Relaxed surfaces of BeS (F-43m)

Miller indices refer to the conventional cell with roughly a = 4.9 Å. A slab's termination, or an adsorbate's site, needn't be the most stable one. Unless it was free, the lattice is the bulk crystal's, which may come from another functional.

A (110) slab (9 Be and 9 S atoms), relaxed in r2SCAN:
18
Lattice="3.4427 0 0 0 4.8687 0 0 0 27.3706" pbc="T T F"
S 1.721 1.221 6.713
Be 0 0.276 7.18
Be 1.721 2.388 8.456
S 0 3.606 8.522
S 1.721 1.186 10.232
Be 0 4.831 10.259
Be 1.721 2.394 11.959
S 0 3.611 11.968
S 1.721 1.179 13.685
Be 0 4.832 13.685
Be 1.721 2.394 15.411
S 0 3.611 15.403
S 1.721 1.186 17.138
Be 0 4.831 17.111
S 0 3.606 18.849
Be 1.721 2.388 18.915
Be 0 0.276 20.191
S 1.721 1.221 20.658
